Relaxed surfaces of K2C2O3H2 (Cmcm)

Miller indices refer to the conventional cell with roughly a = 18.4 Å, b = 10.6 Å, c = 7.5 Å. A slab's termination, or an adsorbate's site, needn't be the most stable one. Unless it was free, the lattice is the bulk crystal's, which may come from another functional.

A (311) slab (36 C, 36 H, 36 K and 54 O atoms), relaxed in r2SCAN+rVV10 with the first 61 atoms held:
162
Lattice="13.0711 0 0 0.368 13.1818 0 0 0 28.4692" pbc="T T F"
O 1.835 5.754 11.924
O 7.899 11.686 11.939
H 1.294 0.866 11.979
H 1.458 11.579 12.135
H 11.711 2.34 12.197
K 2.846 3.308 12.163
K 10.322 10.611 12.169
O 5.269 2.233 12.393
O 11.333 8.165 12.408
H 11.874 13.053 12.353
C 12.411 0.39 12.697
K 2.264 8.402 12.895
K 5.224 11.334 12.854
C 12.073 1.798 13.079
O 6.232 8.856 13.111
O 4.652 7.258 13.159
C 5.751 1.645 13.434
H 12.973 2.305 13.446
C 11.867 7.625 13.451
K 8.801 7.661 13.623
C 5.714 7.803 13.645
H 13.117 13.018 13.583
H 10.311 3.766 13.671
K 5.85 4.721 13.656
H 10.128 1.277 13.787
O 5.193 0.593 13.928
O 6.824 2.125 13.995
O 11.324 6.564 13.97
O 12.93 8.121 13.988
O 2.707 10.913 13.989
C 11.021 1.808 14.143
K 0.76 5.436 14.332
K 8.22 12.754 14.355
C 10.662 3.2 14.545
O 1.787 2.883 14.692
O 6.272 7.277 14.698
O 9.12 10.069 14.699
O 10.726 11.627 14.717
O 3.419 4.416 14.759
H 11.555 3.732 14.901
K 2.761 0.288 15.032
H 11.371 1.242 15.017
C 3.266 10.387 15.043
H 8.933 5.172 15.104
K 13.249 10.529 15.064
H 8.709 2.703 15.241
C 10.183 10.565 15.236
C 2.86 3.364 15.254
O 4.327 10.932 15.529
C 9.609 3.211 15.609
O 2.747 9.334 15.577
K 3.756 6.856 15.834
K 6.715 9.788 15.792
C 9.271 4.618 15.991
O 3.342 2.775 16.294
H 10.176 5.137 16.334
O 10.717 10.025 16.279
K 5.765 1.7 16.524
H 9.972 2.668 16.49
K 11.728 7.58 16.518
H 7.521 6.611 16.552
H 3.01 9.093 7.298
H 4.77 9.139 7.41
H 3.715 11.392 7.912
K 1.509 6.579 8.036
C 3.849 9.241 7.988
K 7.543 0.163 8.216
O 2.311 4.338 8.425
O 9.608 11.597 8.547
K 9.207 7.249 8.616
K 6.676 4.342 8.671
H 3.827 8.44 8.731
C 3.744 10.599 8.671
O 8.708 2.567 8.816
O 9.437 4.691 8.751
H 1.609 10.53 8.955
C 3.009 3.493 9.104
C 9.546 3.488 9.186
C 10.361 10.779 9.183
O 4.272 3.693 9.302
O 10.05 9.524 9.294
H 4.641 10.788 9.27
H 2.257 12.851 9.493
O 2.436 2.458 9.632
K 13.094 3.487 9.64
C 2.511 10.71 9.559
O 6.772 6.822 9.671
O 11.434 11.21 9.777
K 10.201 0.512 10.054
O 10.473 3.186 10.05
K 4.692 1.135 10.221
C 2.362 12.06 10.247
K 12.582 8.86 10.337
H 2.543 9.907 10.306
O 6.445 12.028 10.267
O 0.172 5.998 10.404
O 1.903 7.403 10.406
H 0.082 0.877 10.722
C 7.409 6.307 10.69
K 7.306 9.382 10.718
O 7.587 0.416 10.77
K 4.368 6.18 10.813
H 13.39 11.614 10.761
H 3.285 12.28 10.801
C 1.301 6.366 10.93
C 7.442 12.433 11.004
O 8.468 6.892 11.122
O 6.98 5.212 11.218
C 1.185 12.103 11.217
K 10.765 5.606 11.517
C 0.412 0.327 11.616
K 7.971 2.776 11.739
O 1.109 6.546 16.638
O 7.176 12.42 16.708
H 7.306 4.159 16.75
C 8.21 4.686 17.088
K 0.745 2.21 17.201
K 11.352 12.574 17.27
O 2.134 12.935 17.376
C 1.668 5.763 17.517
C 7.837 6.109 17.469
H 5.703 7.838 17.49
O 0.598 11.305 17.472
C 7.835 11.764 17.622
O 1.163 4.613 17.774
H 8.728 6.618 17.858
C 1.651 11.879 17.938
H 8.558 4.129 17.964
O 8.994 12.158 17.998
O 2.761 6.151 18.086
O 7.318 10.685 18.109
H 5.9 5.527 18.198
K 1.695 8.686 18.337
K 4.876 11.837 18.277
O 11.282 1.94 18.354
C 6.695 6.231 18.474
C 6.123 7.651 18.49
H 6.916 8.393 18.616
K 3.808 3.828 18.712
K 9.591 9.471 18.667
O 4.349 1.289 18.982
O 6.294 2.396 19.01
O 10.964 6.965 18.965
O 2.21 11.404 19.012
O 12.105 8.889 19.054
C 11.93 1.348 19.323
C 12.029 7.614 19.349
C 5.609 1.343 19.352
K 12.229 4.563 19.478
H 7.027 5.939 19.474
H 4.243 7.18 19.537
C 5.06 7.899 19.512
K 8.657 1.057 19.562
O 11.483 0.235 19.797
O 13.025 1.873 19.76
O 13.004 7.037 19.923
O 6.133 0.359 19.96
K 2.187 0.593 20.094
K 12.863 11.049 20.115
C 5.061 8.941 20.34
H 5.862 9.676 20.318
H 4.27 9.086 21.066

A (110) slab (24 C, 24 H, 24 K and 36 O atoms), relaxed in r2SCAN+rVV10 with the first 54 atoms held:
108
Lattice="7.3999 0 0 0 10.7748 0 0 0 34.4195" pbc="T T F"
O 5.55 3.515 13.04
O 1.85 7.102 13.041
O 1.85 1.78 13.894
O 5.55 8.907 13.895
O 5.55 1.55 14.105
K 3.707 5.318 14.067
K 7.393 5.318 14.067
O 1.85 9.051 14.14
C 5.55 2.838 14.153
C 1.85 7.761 14.162
C 1.85 2.409 15.02
O 5.55 6.97 15.033
C 5.55 8.26 15.011
O 1.85 3.696 15.068
K 0.007 10.703 15.106
K 3.693 10.703 15.106
O 5.55 3.466 15.279
O 1.85 7.114 15.278
O 1.85 1.731 16.133
O 5.55 8.919 16.133
K 0 3.514 17.228
K 3.7 3.514 17.228
K 0.007 7.153 17.191
K 3.693 7.153 17.191
H 1.85 0.216 17.906
H 4.332 0.208 17.92
H 6.767 0.208 17.92
O 5.55 5.489 18.12
O 1.85 5.193 18.218
H 1.85 9.459 18.806
H 4.332 9.475 18.806
H 6.767 9.475 18.806
C 1.85 10.551 18.911
C 4.322 10.566 18.936
C 6.778 10.566 18.936
O 5.55 3.602 19.319
C 5.55 4.905 19.269
C 1.85 5.87 19.316
O 1.85 7.173 19.266
C 0.622 0.209 19.648
C 3.078 0.209 19.648
C 5.55 0.224 19.674
H 0.632 1.3 19.778
H 3.068 1.3 19.778
H 5.55 1.316 19.779
O 5.55 5.582 20.366
O 1.85 5.286 20.464
H 0.632 10.566 20.664
H 3.068 10.566 20.664
H 5.55 10.559 20.678
K 3.707 3.622 21.393
K 7.393 3.622 21.393
K 0 7.261 21.356
K 3.7 7.261 21.356
K 4.185 1.643 8.444
K 0.486 9.01 8.414
H 3.268 4.934 8.498
H 0.686 5.038 8.451
H 5.684 4.768 8.615
O 2.353 10.687 8.686
O 6.035 10.706 8.666
C 0.748 4.967 9.545
C 3.215 4.941 9.596
C 5.679 4.841 9.711
H 2.01 6.705 9.709
C 1.957 0.381 9.811
H 0.821 3.895 9.766
H 4.522 6.622 9.841
C 5.651 10.218 9.787
H 3.135 3.891 9.906
H 6.821 6.619 9.918
C 1.98 5.658 10.046
O 5.747 8.947 10.025
O 2.047 1.648 10.07
H 5.675 3.815 10.103
C 4.451 5.573 10.156
C 6.917 5.553 10.164
O 5.173 0.231 10.709
O 1.471 10.351 10.715
H 1.96 5.709 11.14
H 6.984 5.495 11.258
H 4.41 5.574 11.253
K 7.33 1.62 11.806
K 3.635 8.944 11.781
K 3.693 1.805 12.08
K 7.375 8.76 12.06
O 5.665 8.972 22.407
O 1.962 1.947 22.46
O 1.696 7.658 23.228
O 5.391 3.239 23.275
K 4.324 0.376 23.554
C 1.992 2.511 23.622
C 5.695 8.392 23.563
K 0.617 10.576 23.608
O 5.327 7.148 23.673
O 1.618 3.753 23.752
C 5.926 2.932 24.414
C 2.238 7.991 24.355
K 3.82 5.096 24.46
K 0.122 5.838 24.461
O 2.718 9.172 24.519
O 6.394 1.752 24.612
O 6.098 9.036 24.601
O 2.396 1.853 24.652
O 2.3 7.118 25.32
O 5.991 3.832 25.353
K 4.375 8.322 26.245
K 0.692 2.669 26.276

A (100) slab (24 C, 24 H, 24 K and 36 O atoms), relaxed in r2SCAN+rVV10 with the first 54 atoms held:
108
Lattice="7.3999 0 0 0 10.915 0 0 0 34.1408" pbc="T T F"
O 5.55 1.847 12.931
O 1.85 9.068 12.931
O 1.85 3.688 13.803
O 5.55 7.227 13.803
K 0 0 13.914
K 3.7 0 13.914
C 5.55 2.464 14.08
O 5.55 3.753 14.108
O 1.85 7.162 14.108
C 1.85 8.451 14.08
O 1.85 1.704 14.86
C 1.85 2.994 14.888
C 5.55 7.921 14.888
O 5.55 9.211 14.86
K 0 5.457 15.054
K 3.7 5.457 15.054
O 5.55 1.77 15.165
O 1.85 9.145 15.165
O 1.85 3.61 16.037
O 5.55 7.305 16.037
K 0.007 1.812 17.07
K 3.693 1.812 17.07
K 3.707 9.103 17.07
K 7.393 9.103 17.07
O 1.85 0.142 18.006
O 5.55 10.773 18.006
H 1.85 4.372 18.241
H 5.55 6.543 18.241
H 4.332 4.38 18.255
H 6.767 4.38 18.255
H 0.632 6.535 18.255
H 3.068 6.535 18.255
C 5.55 0.492 19.129
O 5.55 1.793 19.129
C 1.85 5.015 19.129
C 4.322 5.044 19.129
C 6.778 5.044 19.129
C 0.622 5.871 19.129
C 3.078 5.871 19.129
C 5.55 5.9 19.129
O 1.85 9.122 19.129
C 1.85 10.423 19.129
H 1.85 4.372 20.017
H 4.332 4.38 20.004
H 6.767 4.38 20.004
H 0.632 6.535 20.004
H 3.068 6.535 20.004
H 5.55 6.543 20.017
O 1.85 0.142 20.253
O 5.55 10.773 20.253
K 0.007 1.812 21.188
K 3.693 1.812 21.188
K 3.707 9.103 21.188
K 7.393 9.103 21.188
K 6.87 3.747 8.403
K 3.17 7.168 8.403
O 5 5.432 8.627
O 1.3 5.483 8.627
H 6.095 0.892 9.047
H 2.395 10.023 9.047
H 1.131 1.188 9.391
H 3.679 1.168 9.358
H 4.831 9.727 9.391
H 7.379 9.747 9.358
C 1.705 4.994 9.741
C 5.405 5.921 9.741
C 6.101 0.405 10.033
O 1.621 3.725 9.98
O 5.321 7.19 9.98
C 2.401 10.51 10.033
C 1.166 0.425 10.178
C 3.637 0.429 10.168
C 4.866 10.49 10.178
C 7.336 10.486 10.168
O 5.892 5.128 10.657
O 2.192 5.787 10.657
H 6.092 1.195 10.793
H 2.392 9.72 10.793
H 1.221 0.991 11.119
H 3.593 1.007 11.1
H 4.921 9.924 11.119
H 7.293 9.908 11.1
K 3.744 3.744 11.711
K 0.044 7.171 11.711
K 7.398 3.579 12.014
K 3.698 7.336 12.014
O 1.73 3.544 22.222
O 5.43 7.371 22.222
O 5.7 2.228 23.038
O 2 8.687 23.038
C 1.681 3.002 23.394
K 6.762 5.178 23.356
K 3.062 5.737 23.356
C 5.381 7.913 23.394
O 2.009 1.749 23.543
O 5.709 9.166 23.543
C 5.154 2.556 24.165
C 1.454 8.359 24.165
K 7.224 0.346 24.25
O 4.691 3.742 24.341
O 0.991 7.173 24.341
K 3.524 10.569 24.25
O 1.306 3.694 24.411
O 5.006 7.221 24.411
O 5.07 1.668 25.115
O 1.37 9.247 25.115
K 3.001 2.881 26.043
K 6.701 8.034 26.043

A (111) slab (24 C, 24 H, 24 K and 36 O atoms), relaxed in r2SCAN+rVV10 with the first 48 atoms held:
108
Lattice="10.7748 0 0 -5.2462 11.9721 0 0 0 26.8009" pbc="T T F"
C 0.209 4.47 11.201
O 5.193 2.586 11.282
H 1.3 4.565 11.29
O 3.661 8.873 11.519
H -1.316 3.048 11.646
O -3.696 9.038 11.648
C -0.224 3.131 11.71
C -2.409 9.076 11.678
H -0.208 5.262 11.837
K 3.622 6.23 11.785
K 7.261 6.196 11.768
O 7.173 3.41 11.93
C 5.87 3.449 11.961
K 7.153 0.64 12.096
K 3.514 0.664 12.125
O 1.724 9.768 12.222
C 3.014 9.75 12.209
O -1.78 9.961 12.374
O 5.286 4.352 12.671
O 3.672 10.632 12.902
H 0.208 0.817 13.049
C 0.209 2.951 13.132
K 0.072 7.869 13.074
H 1.3 3.06 13.204
H 9.475 1.514 13.597
C -0.209 1.623 13.669
K 5.457 8.677 13.727
H -0.208 3.756 13.751
O 1.856 5.914 13.899
O 5.489 0.222 14.13
O 7.308 6.585 14.427
C 2.515 6.796 14.592
O 3.805 6.778 14.579
K 3.622 3.934 14.705
K 7.261 3.909 14.676
C 4.905 1.125 14.84
O 3.602 1.164 14.871
K -1.733 10.35 15.033
K 1.907 10.316 15.016
H 5.737 11.284 14.964
C 0.224 1.443 15.09
C -2.838 7.47 15.122
H 1.316 1.526 15.155
O -1.55 7.508 15.153
O 1.868 7.673 15.282
H 9.475 0.009 15.511
O 5.582 1.988 15.518
C 10.566 0.104 15.6
H 0.074 7.277 7.352
H -1.335 6.122 7.686
K 0.151 0.519 7.899
C -0.392 6.551 8.005
O 3.869 10.798 8.614
O 5.605 4.572 8.739
O -3.18 10.926 8.844
K 3.45 8.287 9.027
K -3.42 8.376 8.984
H 0.164 3.986 9.095
O 3.642 5.572 9.176
C 4.947 5.582 9.158
H 1.322 6.165 9.205
C 3.176 11.716 9.218
K 6.996 2.463 9.322
K 3.526 2.926 9.319
C 0.223 6.137 9.271
C 2.588 0.001 9.396
O 1.921 11.591 9.416
O 3.852 0.183 9.45
O 9.038 0.814 9.64
O 5.555 6.643 9.61
H -1.319 4.695 9.709
C -0.224 4.76 9.769
O 1.789 0.902 9.913
H -0.048 6.868 10.065
K 0.011 10.102 10.149
K 5.498 11.015 10.904
O -1.731 8.179 11.013
H 0.194 2.335 11.084
H -0.194 2.239 15.717
O -3.515 8.367 15.787
K 0.03 5.531 15.897
K 5.517 6.444 16.652
H 5.577 9.678 16.735
O 8.986 3.671 16.888
C -5.022 11.786 17.032
H -3.927 11.851 17.092
O 1.736 3.76 17.161
O -0.027 9.903 17.191
O 6.923 4.39 17.35
C 8.187 4.573 17.405
O 3.608 4.954 17.385
K 7.249 1.648 17.482
K 3.779 2.111 17.479
C 5.306 10.408 17.53
C 2.352 4.83 17.583
H 4.207 10.381 17.596
C 0.581 10.964 17.643
O 1.886 10.974 17.625
H -0.164 0.588 17.706
K -1.826 8.17 17.816
K 2.079 8.259 17.774
O -2.066 5.62 17.957
O 5.17 0.002 18.061
O 1.659 5.748 18.187
C 5.92 9.995 18.796
K -0.151 4.055 18.902
H -3.911 10.424 19.115
H 5.454 9.269 19.449

A (021) slab (36 C, 36 H, 36 K and 54 O atoms), relaxed in r2SCAN+rVV10 with the first 58 atoms held:
162
Lattice="13.0711 0 0 0.1353 13.0704 0 0 0 28.7365" pbc="T T F"
C 11.501 1.586 12.136
C 10.452 2.646 12.209
K 0.802 4.983 12.172
K 8.216 12.32 12.172
O 3.233 3.871 12.446
O 9.302 9.877 12.446
H 11.163 0.685 12.664
H 12.406 1.915 12.664
K 0.198 10.08 12.906
K 3.125 12.976 12.906
H 8.168 3.71 13.126
H 9.412 4.941 13.126
O 2.604 8.979 13.156
O 4.2 10.56 13.156
C 3.791 3.347 13.483
C 9.82 9.314 13.483
C 10.114 2.988 13.626
K 3.806 6.435 13.626
K 6.732 9.332 13.626
C 9.061 4.051 13.667
C 3.667 9.502 13.666
O 3.31 2.291 14.042
O 4.865 3.895 13.98
O 9.261 8.246 13.98
O 10.882 9.785 14.042
O 0.618 12.583 14.023
H 9.751 2.092 14.144
H 11.014 3.341 14.144
K 5.986 1.366 14.368
K 11.778 7.099 14.368
H 6.75 5.124 14.593
H 8.012 6.374 14.593
O 1.383 6.175 14.694
O 4.21 8.953 14.713
O 7.017 11.752 14.694
O 8.502 0.22 14.757
O 12.899 4.571 14.757
K 0.887 2.031 15.111
C 8.702 4.414 15.07
C 7.65 5.478 15.11
C 1.161 12.034 15.07
K 11.167 12.205 15.111
C 0.901 5.118 15.253
C 8.079 12.222 15.253
H 8.352 3.525 15.611
H 9.595 4.755 15.611
O 0.627 10.976 15.581
O 2.224 12.557 15.581
K 1.703 8.56 15.83
K 4.63 11.456 15.83
H 5.358 6.55 16.072
H 6.601 7.781 16.072
O 1.459 4.594 16.291
O 8.597 11.659 16.291
C 7.312 5.819 16.528
K 3.891 3.483 16.564
C 6.263 6.879 16.601
K 9.683 9.216 16.564
H 1.895 11.367 7.349
K 12.75 8.568 7.96
C 2.026 10.894 8.317
H 2.74 10.076 8.368
O 0.3 6.243 8.497
K 4.352 6.075 8.629
K 7.217 8.85 8.606
O 7.011 12.767 8.646
H 0.625 0.322 8.692
O 8.27 6.497 8.817
O 6.625 4.961 8.872
H 12.697 12.091 8.968
K 7.455 2.256 9.173
C 0.851 5.354 9.244
C 7.75 5.421 9.302
K 10.853 5.457 9.32
C 7.984 12.282 9.298
C 0.493 12.604 9.406
C 1.658 11.62 9.542
O 0.2 4.312 9.641
O 4.725 8.527 9.633
O 2.077 5.519 9.652
O 7.966 11.026 9.671
O 8.995 13.008 9.68
H 2.53 12.205 9.908
O 11.006 8.032 10.004
K 2.679 2.884 10.072
H 11.039 0.767 10.195
H 12.232 2.062 10.159
O 8.368 4.795 10.266
K 10.493 10.753 10.278
H 1.436 10.907 10.349
K 5.27 11.187 10.428
O 3.845 0.555 10.53
O 12.833 9.203 10.486
O 5.29 2.252 10.59
C 13.045 0.152 10.745
C 11.912 1.174 10.718
K 2.212 8.012 10.714
C 5.276 7.98 10.684
C 12.055 8.184 10.741
C 4.942 1.083 10.983
O 6.37 8.463 11.15
H 0.865 0.619 11.187
O 4.72 6.943 11.213
K 8.809 7.363 11.403
K 5.902 4.54 11.537
H 12.917 12.422 11.45
H 9.551 2.323 11.67
H 10.796 3.547 11.681
O 12.346 7.37 11.692
O 5.653 0.429 11.848
O 12.11 8.036 16.888
O 5.418 1.096 17.045
H 6.967 4.919 17.055
H 8.212 6.143 17.066
K 11.862 3.926 17.2
K 8.954 1.102 17.333
H 4.982 9.114 17.286
O 13.044 1.522 17.523
H 3.828 7.847 17.549
O 11.393 0.003 17.587
C 12.821 7.383 17.753
C 5.708 0.281 17.996
K 2.48 0.453 18.023
C 5.851 7.291 18.019
C 4.718 8.314 17.991
C 12.487 0.486 18.052
O 12.474 6.213 18.146
O 0.847 7.91 18.206
K 12.629 10.35 18.309
O 5.066 12.333 18.251
H 3.392 10.629 18.387
O 9.396 3.671 18.471
H 6.725 7.699 18.542
K 7.406 10.783 18.458
H 5.531 6.404 18.578
O 6.758 0.434 18.733
K 2.014 5.582 18.665
H 2.298 9.331 18.828
O 2.616 2.946 19.084
O 4.493 4.154 19.095
O 8.904 8.528 19.056
O 9.933 10.51 19.066
O 13.174 13.009 19.104
C 3.17 9.916 19.194
C 4.335 8.932 19.331
K 6.911 3.009 19.416
C 10.014 3.044 19.434
C 9.915 9.254 19.438
C 3.841 3.112 19.492
K 10.309 6.209 19.563
H 5.202 9.445 19.769
O 9.493 1.969 19.92
O 11.138 3.505 19.864
H 4.067 8.144 20.045
K 0.341 2.391 20.108
O 10.888 8.769 20.091
K 10.682 12.687 20.131
O 4.393 2.222 20.24
C 2.802 10.642 20.419
H 2.088 11.46 20.368
K 5.149 12.968 20.776
H 2.933 10.169 21.387

A (021) slab (60 C, 60 H, 60 K and 90 O atoms), relaxed in r2SCAN+rVV10 with the first 58 atoms held:
270
Lattice="13.0711 0 0 0.1353 13.0704 0 0 0 37.5209" pbc="T T F"
C 7.312 5.819 16.528
K 3.891 3.483 16.564
C 6.263 6.879 16.601
K 9.683 9.216 16.564
O 4.977 1.04 16.838
O 12.115 8.104 16.838
H 6.973 4.918 17.056
H 8.217 6.148 17.056
K 8.945 1.242 17.298
K 11.871 4.139 17.298
O 11.35 0.142 17.548
O 12.947 1.722 17.548
H 3.979 7.943 17.518
H 5.222 9.174 17.518
C 5.496 0.476 17.876
C 12.673 7.58 17.876
K 2.408 0.494 18.018
C 5.925 7.221 18.018
K 12.688 10.668 18.018
C 12.413 0.665 18.059
C 4.872 8.284 18.059
O 6.557 0.947 18.434
O 9.365 3.745 18.416
O 12.192 6.524 18.434
O 0.676 8.128 18.372
O 5.072 12.479 18.372
H 5.562 6.325 18.536
H 6.824 7.574 18.536
K 1.796 5.599 18.76
K 7.589 11.332 18.76
H 2.561 9.357 18.985
H 3.823 10.607 18.985
O 12.956 0.116 19.105
O 2.693 2.914 19.087
O 4.313 4.453 19.149
O 8.709 8.804 19.149
O 10.265 10.408 19.087
C 9.908 3.196 19.462
K 6.842 3.367 19.503
K 9.769 6.263 19.503
C 4.513 8.647 19.462
C 3.461 9.711 19.503
C 3.754 3.385 19.645
C 9.783 9.351 19.645
O 9.374 2.139 19.973
O 10.971 3.719 19.973
H 4.163 7.758 20.003
H 5.406 8.988 20.003
K 0.305 2.619 20.223
K 10.585 12.793 20.223
H 1.168 10.783 20.465
H 2.412 12.014 20.465
O 4.273 2.821 20.683
O 10.341 8.827 20.683
C 3.122 10.052 20.92
K 5.359 0.378 20.957
K 12.773 7.716 20.957
C 2.073 11.112 20.993
H 2.103 11.157 7.346
K 12.704 8.853 8.08
C 2.227 10.746 8.343
H 0.683 0.111 8.503
H 2.971 9.962 8.457
O 0.196 6.513 8.628
K 4.236 6.21 8.716
K 7.235 9.014 8.722
O 6.886 12.98 8.787
O 8.171 6.621 8.878
O 6.503 5.12 9.045
H 12.824 11.865 8.968
C 0.611 12.463 9.304
K 7.252 2.457 9.401
C 0.724 5.592 9.356
C 7.643 5.584 9.428
K 10.732 5.743 9.372
C 1.829 11.558 9.504
C 7.853 12.503 9.457
O 13.115 4.56 9.731
O 4.712 8.662 9.686
O 1.95 5.723 9.773
O 7.849 11.243 9.811
H 2.651 12.244 9.809
O 8.703 0.175 9.873
H 12.34 1.974 9.868
O 10.808 8.408 9.925
H 11.163 0.691 10.079
K 2.428 3.136 10.383
O 8.269 4.994 10.411
H 1.662 10.931 10.393
K 5.14 11.375 10.404
C 12.064 1.137 10.52
K 10.377 11.054 10.481
C 0.131 0.124 10.593
O 3.649 0.791 10.623
K 2.155 8.245 10.694
O 12.691 9.318 10.687
C 5.217 8.099 10.752
C 11.78 8.397 10.783
H 1.04 0.626 10.949
O 5.052 2.511 10.87
C 4.734 1.293 11.126
O 6.352 8.493 11.201
O 4.571 7.135 11.316
H 10.748 3.51 11.395
H 13.104 12.454 11.371
H 9.674 2.13 11.491
K 8.799 7.555 11.484
K 5.829 4.808 11.711
O 11.836 7.497 11.704
O 5.468 0.568 11.907
C 11.727 1.662 11.911
C 10.536 2.604 11.978
H 12.614 2.162 12.329
K 0.465 5.336 12.274
K 7.937 12.551 12.341
H 11.55 0.806 12.577
O 9.189 10.196 12.669
O 2.773 4.152 12.803
H 9.279 4.869 12.936
O 4.092 10.604 12.979
K 3.016 13.018 13.01
H 8.148 3.552 13.077
K 13.137 10.158 13.133
O 2.423 9.113 13.185
C 10.195 2.981 13.415
C 9.051 3.978 13.536
C 3.553 3.534 13.617
K 6.584 9.53 13.606
C 9.693 9.499 13.626
C 3.536 9.624 13.599
K 3.575 6.605 13.737
H 11.082 3.408 13.898
H 9.926 2.073 13.971
O 4.644 4.11 14.041
O 9.081 8.428 14.042
O 3.265 2.354 14.053
O 0.494 12.692 14.096
O 10.803 9.843 14.185
K 5.893 1.571 14.361
K 11.53 7.162 14.419
H 6.753 5.069 14.606
H 7.98 6.342 14.555
O 1.122 6.417 14.72
O 4.093 9.132 14.67
O 8.394 0.338 14.836
O 12.775 4.699 14.825
O 6.874 11.911 14.78
C 8.756 4.382 14.974
K 0.817 2.173 15.063
C 7.665 5.437 15.092
C 1.069 12.147 15.126
K 11.049 12.308 15.13
C 0.78 5.297 15.257
C 7.972 12.327 15.307
H 9.677 4.754 15.443
H 8.472 3.494 15.555
O 2.151 12.663 15.597
O 0.557 11.086 15.651
K 4.539 11.536 15.844
K 1.667 8.686 15.896
H 5.359 6.544 16.073
H 6.602 7.779 16.069
O 1.473 4.761 16.202
O 8.534 11.695 16.28
O 0.851 5.237 21.24
O 7.912 12.17 21.319
H 4.026 10.387 21.448
H 2.784 9.152 21.452
K 7.718 8.245 21.625
K 4.846 5.395 21.677
O 7.234 4.269 21.923
O 8.828 5.845 21.87
H 0.778 0.367 21.966
H 12.779 12.177 22.078
C 1.413 4.605 22.214
C 8.605 11.635 22.264
K 11.407 4.623 22.391
C 8.316 4.785 22.395
C 1.72 11.494 22.429
K 8.433 1.688 22.458
C 0.63 12.549 22.547
O 0.855 3.523 22.685
O 2.511 5.02 22.741
O 9.681 12.232 22.696
O 8.263 10.514 22.801
O 5.292 7.799 22.851
H 2.632 11.863 22.915
H 1.405 10.59 22.966
K 10.926 9.77 23.102
K 3.357 2.29 23.16
O 11.654 7.089 23.336
O 8.891 4.24 23.425
O 5.985 1.507 23.468
H 12.395 1.788 23.55
O 0.304 8.503 23.479
O 4.741 12.821 23.48
H 11.239 0.453 23.623
K 5.81 10.326 23.784
C 5.697 0.327 23.904
C 5.849 7.307 23.922
K 2.801 7.402 23.915
C 12.764 7.432 23.895
C 0.334 12.953 23.985
C 12.126 0.88 24.106
O 6.963 7.819 24.336
H 1.102 0.309 24.444
K 9.319 6.773 24.388
K 6.369 3.914 24.511
O 5.293 6.327 24.542
H 13.177 12.062 24.585
O 6.612 12.78 24.718
H 10.771 3.055 24.944
O 0.197 6.735 24.852
H 9.707 1.699 25.192
K 1.449 4.381 25.18
K 8.92 11.596 25.247
C 11.785 1.257 25.543
C 10.594 2.199 25.61
O 3.781 3.293 25.614
O 10.62 9.434 25.817
K 3.556 12.123 25.81
H 12.647 1.731 26.03
K 0.586 9.377 26.037
H 11.573 0.351 26.126
H 9.352 4.477 26.15
O 4.814 9.796 26.205
O 3.033 8.439 26.32
C 4.516 2.568 26.395
H 8.21 3.235 26.572
O 4.198 1.35 26.651
C 10.676 8.535 26.738
O 9.765 7.613 26.834
K 7.231 8.686 26.827
C 4.169 8.832 26.769
O 5.6 3.07 26.898
C 9.119 3.737 26.928
C 10.257 2.724 27.001
K 12.079 5.878 27.04
K 6.822 0.725 27.138
K 4.245 5.557 27.117
H 7.724 6 27.128
O 1.116 11.937 27.11
H 11.158 3.17 27.441
O 0.547 3.686 27.648
O 11.648 8.524 27.596
H 9.981 1.887 27.653
H 6.734 4.687 27.712
O 1.536 5.688 27.71
O 7.435 11.208 27.748
O 4.674 8.27 27.835
O 9.341 12.371 27.79
C 7.556 5.373 28.017
K 1.998 1.404 28.12
C 1.532 4.429 28.064
K 11.724 11.189 28.149
C 1.742 11.347 28.093
C 8.774 4.469 28.217
C 8.661 11.339 28.165
O 2.883 11.811 28.476
H 9.633 5.067 28.552
O 1.214 10.311 28.643
O 2.499 3.951 28.734
K 2.15 7.917 28.799
K 5.149 10.721 28.805
O 9.189 10.418 28.893
H 8.566 3.75 29.018
H 6.415 6.969 29.064
C 7.158 6.185 29.178
K 9.753 8.078 29.441
H 7.283 5.774 30.175
